Relaxed structures: Pbcn W2C(101) on P-3m1 Ge2Sb2Te5(0001)

2 cells of W2C(101) on 6 of Ge2Sb2Te5(0001), with [10-1] along [1-100]; the film is strained by +5.0% and +4.9% in the plane and −3.4% along its normal. The learned potential PET-MAD placed the film on the substrate, for up to three pairs of terminations. DFT then relaxed up to 6 Å on each side of the interface, with the rest of the substrate held and the rest of the film rigid, and the same atoms of each slab alone.

The interface (28 C, 24 Ge, 24 Sb, 60 Te and 56 W atoms), relaxed in r2SCAN+rVV10:
192
Lattice="0 7.3495 0 -12.7298 0 0 0 0 60.48" pbc="T T F"
Te -10.605 1.227 7.923
Te -6.362 1.227 7.923
Te -2.118 1.227 7.923
Te -12.727 4.902 7.923
Te -8.483 4.902 7.923
Te -4.24 4.902 7.923
Sb -12.724 0.004 9.629
Sb -8.481 0.004 9.629
Sb -4.238 0.004 9.629
Sb -10.603 3.679 9.629
Sb -6.359 3.679 9.629
Sb -2.116 3.679 9.629
Te -12.728 2.452 11.645
Te -8.484 2.452 11.645
Te -4.241 2.452 11.645
Te -10.606 6.127 11.645
Te -6.363 6.127 11.645
Te -2.12 6.127 11.645
Ge -10.608 1.225 13.305
Ge -6.365 1.225 13.305
Ge -2.122 1.225 13.305
Ge -8.486 4.9 13.305
Ge -4.243 4.9 13.305
Ge 0 4.9 13.305
Te -8.486 0 15.023
Te -4.243 0 15.023
Te 0 0 15.023
Te -10.608 3.675 15.023
Te -6.365 3.675 15.023
Te -2.122 3.675 15.023
Ge -8.486 2.45 16.742
Ge -4.243 2.45 16.742
Ge 0 2.45 16.742
Ge -10.608 6.125 16.742
Ge -6.365 6.125 16.742
Ge -2.122 6.125 16.742
Te -10.608 1.225 18.401
Te -6.365 1.225 18.401
Te -2.122 1.225 18.401
Te -8.486 4.9 18.401
Te -4.243 4.9 18.401
Te 0 4.9 18.401
Sb -8.486 0 20.431
Sb -4.243 0 20.431
Sb 0 0 20.431
Sb -10.608 3.675 20.431
Sb -6.365 3.675 20.431
Sb -2.122 3.675 20.431
Te -8.486 2.45 22.133
Te -4.243 2.45 22.133
Te 0 2.45 22.133
Te -10.608 6.125 22.133
Te -6.365 6.125 22.133
Te -2.122 6.125 22.133
Te -10.608 1.225 25.244
Te -6.365 1.225 25.244
Te -2.122 1.225 25.244
Te -8.486 4.9 25.244
Te -4.243 4.9 25.244
Te 0 4.9 25.244
Sb -8.486 0 26.946
Sb -4.243 0 26.946
Sb 0 0 26.946
Sb -10.608 3.675 26.946
Sb -6.365 3.675 26.946
Sb -2.122 3.675 26.946
Te -8.486 2.45 28.976
Te -4.243 2.45 28.976
Te 0 2.45 28.976
Te -10.608 6.125 28.976
Te -6.365 6.125 28.976
Te -2.122 6.125 28.976
Ge -10.608 1.225 30.635
Ge -6.365 1.225 30.635
Ge -2.122 1.225 30.635
Ge -8.486 4.9 30.635
Ge -4.243 4.9 30.635
Ge 0 4.9 30.635
Te -8.486 0 32.354
Te -4.243 0 32.354
Te 0 0 32.354
Te -10.608 3.675 32.354
Te -6.365 3.675 32.354
Te -2.122 3.675 32.354
Ge -8.486 2.45 34.072
Ge -4.243 2.45 34.072
Ge 0 2.45 34.072
Ge -10.608 6.125 34.072
Ge -6.365 6.125 34.072
Ge -2.122 6.125 34.072
Te -2.116 1.133 35.619
Te -0.038 4.946 35.642
Te -10.55 1.273 35.691
Te -8.464 4.933 35.729
Te -4.218 4.93 35.661
Te -6.323 1.273 35.875
Sb -6.492 3.767 37.392
Sb -4.074 0.459 37.563
Sb -11.102 3.322 37.624
Sb -0.242 1.26 38.659
Sb -2.643 2.787 38.793
Te -8.668 3.04 39.297
Sb -7.3 6.743 39.383
Te -10.197 6.862 39.399
Te -1.99 5.999 39.692
Te -5.449 4.348 40.823
W -1.971 1.065 40.946
Te -11.799 4.149 40.85
Te -4.638 1.02 40.975
W -8.779 1.042 41.164
W -3.618 6.01 42.066
W -10.119 6.111 42.109
C -8.601 4.721 42.196
W -0.673 6.069 42.242
W -7.129 6.184 42.183
C -0.531 0.91 42.335
C -2.169 4.538 42.305
C -7.136 1.015 42.371
W -3.649 3.124 42.708
W -9.963 3.206 42.743
W -0.778 3.063 42.774
W -7.265 3.151 42.773
W -5.495 0.807 43.658
W -11.908 0.765 43.835
W -8.744 0.819 43.798
W -2.251 0.796 43.756
C -11.769 2.941 44.02
C -5.452 2.957 43.97
C -3.84 6.644 44.014
C -10.248 6.62 44.073
W -11.795 5.103 44.297
W -5.404 5.128 44.275
W -8.607 5.184 44.375
W -2.211 5.2 44.375
W -10.205 2.773 45.409
W -3.86 2.78 45.392
W -0.639 2.836 45.505
W -7.001 2.851 45.479
C -2.253 1.321 45.746
C -8.602 1.318 45.776
C -6.953 5 45.757
C -0.593 4.994 45.771
W -7.044 7.135 46.032
W -3.837 7.196 46.017
W -0.652 7.176 45.989
W -10.167 7.173 46.078
W -8.581 4.806 47.144
W -2.216 4.806 47.144
W -11.763 4.849 47.181
W -5.398 4.849 47.181
C -10.195 3.337 47.438
C -3.83 3.337 47.438
C -11.814 7.012 47.441
C -5.449 7.012 47.441
W -11.765 1.825 47.702
W -5.4 1.825 47.702
W -8.58 1.869 47.74
W -2.215 1.869 47.74
W -10.185 6.85 48.797
W -3.82 6.85 48.797
W -6.957 6.901 48.915
W -0.592 6.901 48.915
C -6.984 1.727 49.14
C -0.619 1.727 49.14
C -8.569 5.412 49.132
C -2.204 5.412 49.132
W -6.997 3.872 49.37
W -0.632 3.872 49.37
W -10.233 3.956 49.406
W -3.868 3.956 49.406
W -8.701 1.435 50.54
W -2.336 1.435 50.54
W -11.751 1.503 50.606
W -5.386 1.503 50.606
C -10.226 0.03 50.921
C -3.862 0.03 50.921
C -11.745 3.724 50.855
C -5.38 3.724 50.855
W -11.74 5.928 51.009
W -5.376 5.928 51.009
W -8.714 5.826 51.127
W -2.349 5.826 51.127
W -9.869 3.435 51.928
W -3.504 3.435 51.928
W -7.037 3.781 52.067
W -0.672 3.781 52.067
W -7.124 0.578 52.323
W -0.759 0.578 52.323
C -6.957 5.833 52.403
C -0.592 5.833 52.403
C -8.358 2.211 52.602
C -1.994 2.211 52.602

The strained slab of Pbcn W2C(101) alone (28 C and 56 W atoms), relaxed in r2SCAN+rVV10:
84
Lattice="0 7.3495 0 -12.7298 0 0 0 0 25.6" pbc="T T F"
W -8.976 1.089 7.157
W -2.611 1.089 7.157
C -8.525 4.663 7.865
C -2.16 4.663 7.865
C -7.078 1.009 7.959
C -0.713 1.009 7.959
W -9.994 6.143 7.97
W -3.629 6.143 7.97
W -7.096 6.176 8.184
W -0.73 6.176 8.184
W -7.212 3.115 8.535
W -0.847 3.115 8.535
W -9.931 3.199 8.539
W -3.566 3.199 8.539
W -11.858 0.818 9.416
W -5.494 0.818 9.416
W -8.649 0.807 9.586
W -2.284 0.807 9.586
C -11.776 2.958 9.724
C -5.411 2.958 9.724
C -10.231 6.63 9.874
C -3.866 6.63 9.874
W -11.846 5.112 9.972
W -5.481 5.112 9.972
W -8.575 5.205 10.16
W -2.21 5.205 10.16
W -10.228 2.786 11.195
W -3.863 2.786 11.195
W -6.974 2.852 11.247
W -0.609 2.852 11.247
C -6.935 5.011 11.531
C -0.57 5.011 11.531
C -8.598 1.364 11.573
C -2.233 1.364 11.573
W -6.987 7.182 11.778
W -0.622 7.182 11.778
W -10.21 7.253 11.835
W -3.845 7.253 11.835
W -8.57 4.835 12.928
W -2.205 4.835 12.928
W -11.752 4.878 12.964
W -5.387 4.878 12.964
C -10.184 3.367 13.222
C -3.819 3.367 13.222
C -11.803 7.042 13.225
C -5.438 7.042 13.225
W -11.754 1.855 13.486
W -8.569 1.899 13.523
W -5.389 1.855 13.486
W -2.204 1.899 13.523
W -10.174 6.879 14.581
W -3.809 6.879 14.581
W -6.946 6.93 14.698
W -0.581 6.93 14.698
C -6.973 1.756 14.924
C -0.608 1.756 14.924
C -8.558 5.441 14.916
C -2.193 5.441 14.916
W -6.986 3.901 15.154
W -0.621 3.901 15.154
W -10.222 3.985 15.19
W -3.857 3.985 15.19
W -8.69 1.465 16.324
W -2.325 1.465 16.324
W -11.74 1.532 16.39
W -5.375 1.532 16.39
C -11.734 3.753 16.639
C -5.369 3.753 16.639
C -10.215 0.059 16.705
C -3.85 0.059 16.705
W -11.729 5.957 16.793
W -5.365 5.957 16.793
W -8.703 5.856 16.911
W -2.338 5.856 16.911
W -9.858 3.464 17.711
W -3.493 3.464 17.711
W -7.026 3.81 17.85
W -0.661 3.81 17.85
W -7.113 0.608 18.107
W -0.748 0.608 18.107
C -6.946 5.862 18.187
C -0.581 5.862 18.187
C -8.347 2.241 18.385
C -1.982 2.241 18.385

The interface (28 C, 24 Ge, 24 Sb, 60 Te and 56 W atoms), relaxed in r2SCAN+rVV10:
192
Lattice="0 7.3495 0 -12.7298 0 0 0 0 57.6" pbc="T T F"
Te -10.605 1.227 6.68
Te -6.362 1.227 6.68
Te -2.118 1.227 6.68
Te -12.727 4.902 6.68
Te -8.483 4.902 6.68
Te -4.24 4.902 6.68
Sb -12.724 0.004 8.386
Sb -8.481 0.004 8.386
Sb -4.238 0.004 8.386
Sb -10.603 3.679 8.386
Sb -6.359 3.679 8.386
Sb -2.116 3.679 8.386
Te -12.728 2.452 10.402
Te -8.484 2.452 10.402
Te -4.241 2.452 10.402
Te -10.606 6.127 10.402
Te -6.363 6.127 10.402
Te -2.12 6.127 10.402
Ge -10.608 1.225 12.062
Ge -6.365 1.225 12.062
Ge -2.122 1.225 12.062
Ge -8.486 4.9 12.062
Ge -4.243 4.9 12.062
Ge 0 4.9 12.062
Te -8.486 0 13.781
Te -4.243 0 13.781
Te 0 0 13.781
Te -10.608 3.675 13.781
Te -6.365 3.675 13.781
Te -2.122 3.675 13.781
Ge -8.486 2.45 15.499
Ge -4.243 2.45 15.499
Ge 0 2.45 15.499
Ge -10.608 6.125 15.499
Ge -6.365 6.125 15.499
Ge -2.122 6.125 15.499
Te -10.608 1.225 17.159
Te -6.365 1.225 17.159
Te -2.122 1.225 17.159
Te -8.486 4.9 17.159
Te -4.243 4.9 17.159
Te 0 4.9 17.159
Sb -8.486 0 19.188
Sb -4.243 0 19.188
Sb 0 0 19.188
Sb -10.608 3.675 19.188
Sb -6.365 3.675 19.188
Sb -2.122 3.675 19.188
Te -8.486 2.45 20.89
Te -4.243 2.45 20.89
Te 0 2.45 20.89
Te -10.608 6.125 20.89
Te -6.365 6.125 20.89
Te -2.122 6.125 20.89
Te -10.608 1.225 24.001
Te -6.365 1.225 24.001
Te -2.122 1.225 24.001
Te -8.486 4.9 24.001
Te -4.243 4.9 24.001
Te 0 4.9 24.001
Sb -8.486 0 25.704
Sb -4.243 0 25.704
Sb 0 0 25.704
Sb -10.608 3.675 25.704
Sb -6.365 3.675 25.704
Sb -2.122 3.675 25.704
Te -8.486 2.45 27.733
Te -4.243 2.45 27.733
Te 0 2.45 27.733
Te -10.608 6.125 27.733
Te -6.365 6.125 27.733
Te -2.122 6.125 27.733
Ge -10.608 1.225 29.392
Ge -6.365 1.225 29.392
Ge -2.122 1.225 29.392
Ge -8.486 4.9 29.392
Ge -4.243 4.9 29.392
Ge 0 4.9 29.392
Te -8.486 0 31.111
Te -4.243 0 31.111
Te 0 0 31.111
Te -10.608 3.675 31.111
Te -6.365 3.675 31.111
Te -2.122 3.675 31.111
Ge -8.486 2.45 32.83
Ge -4.243 2.45 32.83
Ge 0 2.45 32.83
Ge -10.608 6.125 32.83
Ge -6.365 6.125 32.83
Ge -2.122 6.125 32.83
Te -10.531 1.303 34.421
Te -8.541 4.886 34.444
Te -6.354 1.203 34.49
Te -2.084 1.161 34.492
Te -4.296 4.886 34.508
Te -0.071 4.891 34.458
Sb -10.735 3.801 36.216
Sb -12.43 7.297 36.45
Sb -7.963 7.046 36.493
Sb -6.427 4.449 36.569
Sb -3.67 0.29 36.746
Sb -2.828 2.808 37.963
Te -8.735 2.593 38.105
Te -1.652 6.06 38.114
Te -10.501 6.037 38.233
Te -12.416 2.286 38.287
Te -6.177 0.535 39.113
Te -4.877 4.593 39.257
W -10.584 2.137 40.266
W -4.288 2.109 40.363
C -2.781 0.708 40.457
W -1.388 2.385 40.518
C -9.182 0.701 40.555
C -1.29 4.411 40.609
W -7.76 2.389 40.712
C -7.698 4.458 40.736
W -1.467 6.491 40.881
W -7.869 6.509 41.041
W -10.781 6.739 40.983
W -4.363 6.723 40.977
W -2.963 4.334 41.93
W -9.474 4.368 41.88
W -5.99 4.331 41.999
W -12.511 4.307 42.054
C -10.936 2.779 42.2
C -12.53 6.486 42.175
C -4.462 2.756 42.287
C -6.114 6.471 42.251
W -12.479 1.284 42.466
W -9.328 1.329 42.646
W -6.041 1.276 42.563
W -2.878 1.31 42.607
W -10.908 6.297 43.627
W -4.488 6.29 43.633
W -7.691 6.326 43.733
W -1.273 6.312 43.739
C -9.291 4.804 43.882
C -2.908 4.804 43.927
C -7.64 1.14 43.975
C -1.254 1.125 43.963
W -10.842 3.324 44.25
W -7.702 3.304 44.208
W -1.313 3.313 44.208
W -4.489 3.335 44.271
W -12.439 0.999 45.387
W -9.257 0.955 45.35
W -6.074 0.999 45.387
W -2.892 0.955 45.35
C -12.49 3.162 45.647
C -6.125 3.162 45.647
C -10.871 6.837 45.644
C -4.506 6.837 45.644
W -12.441 5.324 45.908
W -6.076 5.324 45.908
W -9.256 5.369 45.946
W -2.891 5.369 45.946
W -10.876 2.986 47.038
W -4.512 2.986 47.038
W -7.675 3.007 47.097
W -1.31 3.007 47.097
C -7.633 5.21 47.29
C -1.268 5.21 47.29
C -9.277 1.547 47.371
C -2.912 1.547 47.371
W -7.691 0.023 47.584
W -1.327 0.023 47.584
W -10.899 0.091 47.627
W -4.534 0.091 47.627
W -9.225 5.001 48.691
W -2.86 5.001 48.691
W -12.535 5.061 48.843
W -6.17 5.061 48.843
C -10.907 3.564 48.996
C -4.542 3.564 48.996
C -12.479 7.23 49.077
C -6.114 7.23 49.077
W -12.458 2.006 49.294
W -6.093 2.006 49.294
W -9.391 1.968 49.413
W -3.026 1.968 49.413
W -10.649 6.892 50.19
W -4.284 6.892 50.19
W -7.845 7.184 50.295
W -1.48 7.184 50.295
W -7.771 3.999 50.614
W -1.407 3.999 50.614
C -7.674 1.902 50.657
C -1.309 1.902 50.657
W -10.744 4.284 50.815
W -4.379 4.284 50.815
C -9.112 5.612 50.959
C -2.747 5.612 50.959

The strained slab of Pbcn W2C(101) alone (28 C and 56 W atoms), relaxed in r2SCAN+rVV10:
84
Lattice="0 7.3495 0 -12.7298 0 0 0 0 24" pbc="T T F"
C -9.079 0.735 6.662
C -2.714 0.735 6.662
W -10.721 2.051 6.836
W -4.356 2.052 6.836
W -7.726 2.364 7.032
W -1.362 2.365 7.032
C -7.639 4.455 6.969
C -1.275 4.456 6.969
W -7.816 6.501 7.321
W -1.451 6.501 7.321
W -10.626 6.777 7.442
W -4.261 6.778 7.442
W -9.394 4.384 8.211
W -3.029 4.384 8.211
W -12.432 4.371 8.336
W -6.068 4.371 8.336
C -10.876 2.79 8.647
C -4.511 2.79 8.647
C -12.461 6.504 8.554
C -6.096 6.504 8.554
W -12.506 1.311 8.805
W -6.141 1.311 8.805
W -9.215 1.333 8.93
W -2.85 1.333 8.93
W -10.841 6.303 9.993
W -7.658 6.346 10.047
W -4.476 6.303 9.993
W -1.293 6.346 10.047
C -9.258 4.829 10.238
C -2.893 4.829 10.237
C -7.604 1.152 10.343
C -1.24 1.152 10.343
W -7.658 3.33 10.568
W -1.293 3.33 10.568
W -10.82 3.369 10.61
W -4.455 3.369 10.61
W -12.415 1.021 11.739
W -9.233 0.978 11.702
W -6.05 1.021 11.739
W -2.868 0.978 11.702
C -12.466 3.185 11.999
C -6.101 3.185 11.999
C -10.846 6.86 11.996
C -4.481 6.86 11.996
W -12.417 5.347 12.26
W -6.052 5.347 12.26
W -9.232 5.391 12.297
W -2.867 5.391 12.297
W -10.852 3.008 13.39
W -7.651 3.03 13.449
W -4.487 3.008 13.39
W -1.286 3.03 13.449
C -7.609 5.233 13.642
C -1.244 5.233 13.642
C -9.252 1.57 13.723
C -2.888 1.57 13.723
W -7.667 0.045 13.936
W -1.302 0.045 13.936
W -10.874 0.114 13.979
W -4.509 0.114 13.979
W -9.2 5.024 15.043
W -2.835 5.024 15.043
W -12.51 5.084 15.195
W -6.146 5.084 15.195
C -10.883 3.587 15.348
C -4.518 3.587 15.348
C -12.454 7.252 15.428
C -6.09 7.252 15.428
W -12.433 2.029 15.646
W -6.068 2.029 15.646
W -9.366 1.99 15.765
W -3.001 1.99 15.765
W -10.624 6.915 16.542
W -4.259 6.915 16.542
W -7.82 7.207 16.646
W -1.456 7.207 16.646
C -7.649 1.924 17.009
C -1.284 1.924 17.009
W -7.747 4.021 16.966
W -1.382 4.021 16.966
W -10.72 4.306 17.167
W -4.355 4.306 17.167
C -9.088 5.635 17.311
C -2.723 5.635 17.311

The interface (28 C, 24 Ge, 24 Sb, 60 Te and 56 W atoms), relaxed in r2SCAN+rVV10:
192
Lattice="0 7.3495 0 -12.7298 0 0 0 0 60.48" pbc="T T F"
Te -10.605 1.227 7.881
Te -6.362 1.227 7.881
Te -2.118 1.227 7.881
Te -12.727 4.902 7.881
Te -8.483 4.902 7.881
Te -4.24 4.902 7.881
Sb -12.724 0.004 9.587
Sb -8.481 0.004 9.587
Sb -4.238 0.004 9.587
Sb -10.603 3.679 9.587
Sb -6.359 3.679 9.587
Sb -2.116 3.679 9.587
Te -12.728 2.452 11.603
Te -8.484 2.452 11.603
Te -4.241 2.452 11.603
Te -10.606 6.127 11.603
Te -6.363 6.127 11.603
Te -2.12 6.127 11.603
Ge -10.608 1.225 13.263
Ge -6.365 1.225 13.263
Ge -2.122 1.225 13.263
Ge -8.486 4.9 13.263
Ge -4.243 4.9 13.263
Ge 0 4.9 13.263
Te -8.486 0 14.982
Te -4.243 0 14.982
Te 0 0 14.982
Te -10.608 3.675 14.982
Te -6.365 3.675 14.982
Te -2.122 3.675 14.982
Ge -8.486 2.45 16.7
Ge -4.243 2.45 16.7
Ge 0 2.45 16.7
Ge -10.608 6.125 16.7
Ge -6.365 6.125 16.7
Ge -2.122 6.125 16.7
Te -10.608 1.225 18.36
Te -6.365 1.225 18.36
Te -2.122 1.225 18.36
Te -8.486 4.9 18.36
Te -4.243 4.9 18.36
Te 0 4.9 18.36
Sb -8.486 0 20.389
Sb -4.243 0 20.389
Sb 0 0 20.389
Sb -10.608 3.675 20.389
Sb -6.365 3.675 20.389
Sb -2.122 3.675 20.389
Te -8.486 2.45 22.092
Te -4.243 2.45 22.092
Te 0 2.45 22.092
Te -10.608 6.125 22.092
Te -6.365 6.125 22.092
Te -2.122 6.125 22.092
Te -10.608 1.225 25.202
Te -6.365 1.225 25.202
Te -2.122 1.225 25.202
Te -8.486 4.9 25.202
Te -4.243 4.9 25.202
Te 0 4.9 25.202
Sb -8.486 0 26.905
Sb -4.243 0 26.905
Sb 0 0 26.905
Sb -10.608 3.675 26.905
Sb -6.365 3.675 26.905
Sb -2.122 3.675 26.905
Te -8.486 2.45 28.934
Te -4.243 2.45 28.934
Te 0 2.45 28.934
Te -10.608 6.125 28.934
Te -6.365 6.125 28.934
Te -2.122 6.125 28.934
Ge -10.608 1.225 30.593
Ge -6.365 1.225 30.593
Ge -2.122 1.225 30.593
Ge -8.486 4.9 30.593
Ge -4.243 4.9 30.593
Ge 0 4.9 30.593
Te -8.486 0 32.312
Te -4.243 0 32.312
Te 0 0 32.312
Te -10.608 3.675 32.312
Te -6.365 3.675 32.312
Te -2.122 3.675 32.312
Ge -8.486 2.45 34.031
Ge -4.243 2.45 34.031
Ge 0 2.45 34.031
Ge -10.608 6.125 34.031
Ge -6.365 6.125 34.031
Ge -2.122 6.125 34.031
Te -10.599 1.245 35.648
Te -6.441 1.176 35.612
Te -2.121 1.218 35.634
Te -8.468 4.975 35.635
Te -4.264 4.881 35.701
Te -0.014 4.875 35.722
Sb -4.418 0.688 37.61
Sb -10.413 3.516 37.569
Sb -5.879 3.332 37.665
Sb -1.79 4.033 37.833
Sb -9.162 6.939 38.005
Te -6.551 6.285 38.947
Sb -0.667 6.479 39.002
Te -12.57 2.286 39.063
Te -8.434 2.137 39.315
Te -4.24 4.308 40.262
Te -10.358 4.991 40.346
Te -2.806 0.727 40.409
C -1.023 4.433 41.499
C -12.206 0.793 41.627
C -7.396 4.441 41.578
W -12.448 6.082 41.617
C -5.965 0.813 41.665
W -6.051 6.08 41.67
W -12.28 2.886 41.786
W -6.025 2.873 41.946
W -2.449 3.106 41.945
W -8.934 3.185 41.882
W -1.259 0.745 42.881
W -7.703 0.796 42.907
W -4.313 0.688 42.995
W -10.745 0.743 43.076
C -10.728 2.922 43.138
C -9.195 6.658 43.101
C -4.331 2.881 43.172
C -2.783 6.58 43.207
W -4.225 5.049 43.437
W -10.596 5.082 43.447
W -7.727 5.196 43.525
W -1.297 5.16 43.499
W -9.185 2.716 44.585
W -2.78 2.703 44.579
W -12.321 2.717 44.674
W -5.936 2.732 44.664
C -12.297 4.883 44.837
C -5.924 4.897 44.82
C -7.558 1.231 44.869
C -1.164 1.224 44.873
W -12.295 7.035 45.075
W -5.914 7.027 45.06
W -9.134 7.125 45.219
W -2.751 7.141 45.244
W -7.502 4.649 46.245
W -1.167 4.66 46.252
W -10.758 4.786 46.31
W -4.4 4.785 46.317
C -9.172 3.245 46.576
C -2.808 3.245 46.576
C -10.792 6.92 46.58
C -4.427 6.92 46.58
W -10.743 1.733 46.84
W -4.378 1.733 46.84
W -7.558 1.777 46.878
W -1.193 1.777 46.878
W -12.334 6.782 48.023
W -9.196 6.76 47.972
W -5.969 6.782 48.023
W -2.831 6.76 47.972
C -7.577 5.282 48.217
C -1.212 5.282 48.217
C -12.29 1.625 48.255
C -5.926 1.625 48.255
W -12.327 3.794 48.552
W -9.191 3.845 48.592
W -5.962 3.794 48.552
W -2.826 3.845 48.592
W -7.544 1.462 49.62
W -1.179 1.462 49.62
W -10.837 1.514 49.82
W -4.472 1.514 49.82
C -9.226 0.031 49.921
C -2.861 0.031 49.921
C -10.742 3.677 50.082
C -4.377 3.677 50.082
W -7.605 5.868 50.186
W -1.24 5.868 50.186
W -10.829 5.813 50.335
W -4.464 5.813 50.335
W -8.915 3.429 51.27
W -2.55 3.429 51.27
W -12.532 3.538 51.256
W -6.167 3.538 51.256
W -12.423 0.455 51.635
W -6.058 0.455 51.635
W -8.996 0.488 51.825
W -2.632 0.488 51.825
C -7.507 1.956 51.847
C -1.142 1.956 51.847
C -12.374 5.626 51.802
C -6.009 5.626 51.802
W -7.898 5.527 52.592
W -1.533 5.527 52.592

The strained slab of Pbcn W2C(101) alone (28 C and 56 W atoms), relaxed in r2SCAN+rVV10:
84
Lattice="0 7.3495 0 -12.7298 0 0 0 0 25.6" pbc="T T F"
C -7.292 4.395 7.189
C -0.927 4.395 7.189
C -12.251 0.761 7.422
C -5.886 0.761 7.422
W -12.396 6.01 7.539
W -6.031 6.01 7.539
W -12.366 2.818 7.782
W -6.001 2.818 7.782
W -8.826 3.159 7.857
W -2.461 3.159 7.857
W -7.644 0.786 8.697
W -1.279 0.785 8.697
W -10.674 0.723 8.809
W -4.309 0.723 8.809
C -10.685 2.913 8.925
C -4.32 2.913 8.925
C -9.158 6.603 8.898
C -2.793 6.603 8.898
W -10.66 5.089 9.194
W -4.295 5.089 9.194
W -7.674 5.157 9.224
W -1.309 5.157 9.224
W -9.17 2.651 10.386
W -2.806 2.651 10.386
W -12.227 2.722 10.465
W -5.862 2.722 10.465
C -7.515 1.212 10.672
C -1.15 1.212 10.672
C -12.268 4.88 10.665
C -5.903 4.88 10.665
W -12.291 7.023 10.921
W -5.926 7.023 10.921
W -9.092 7.094 11.018
W -2.727 7.094 11.018
W -7.52 4.701 12.042
W -1.156 4.701 12.042
W -10.706 4.763 12.138
W -4.341 4.763 12.139
C -9.135 3.245 12.376
C -2.77 3.245 12.376
C -10.755 6.919 12.379
C -4.39 6.919 12.379
W -10.706 1.732 12.64
W -4.341 1.732 12.64
W -7.52 1.777 12.677
W -1.155 1.777 12.677
W -12.296 6.781 13.823
W -9.159 6.76 13.771
W -5.931 6.781 13.823
W -2.794 6.76 13.771
C -7.539 5.282 14.016
C -1.174 5.282 14.016
C -12.253 1.625 14.055
C -5.888 1.625 14.055
W -12.289 3.793 14.351
W -9.153 3.845 14.391
W -5.924 3.793 14.351
W -2.788 3.845 14.391
W -7.507 1.461 15.42
W -1.142 1.461 15.42
W -10.8 1.513 15.62
W -4.435 1.513 15.62
C -9.189 0.031 15.72
C -2.824 0.031 15.72
C -10.705 3.676 15.882
C -4.34 3.676 15.882
W -7.568 5.868 15.985
W -1.203 5.868 15.985
W -10.791 5.812 16.135
W -4.427 5.812 16.135
W -8.877 3.428 17.07
W -2.512 3.428 17.07
W -12.494 3.538 17.056
W -6.13 3.538 17.056
W -12.385 0.455 17.434
W -6.021 0.455 17.434
W -8.959 0.487 17.624
W -2.594 0.487 17.624
C -7.469 1.956 17.646
C -1.105 1.956 17.646
C -12.337 5.626 17.601
C -5.972 5.626 17.601
W -7.861 5.527 18.391
W -1.496 5.527 18.391
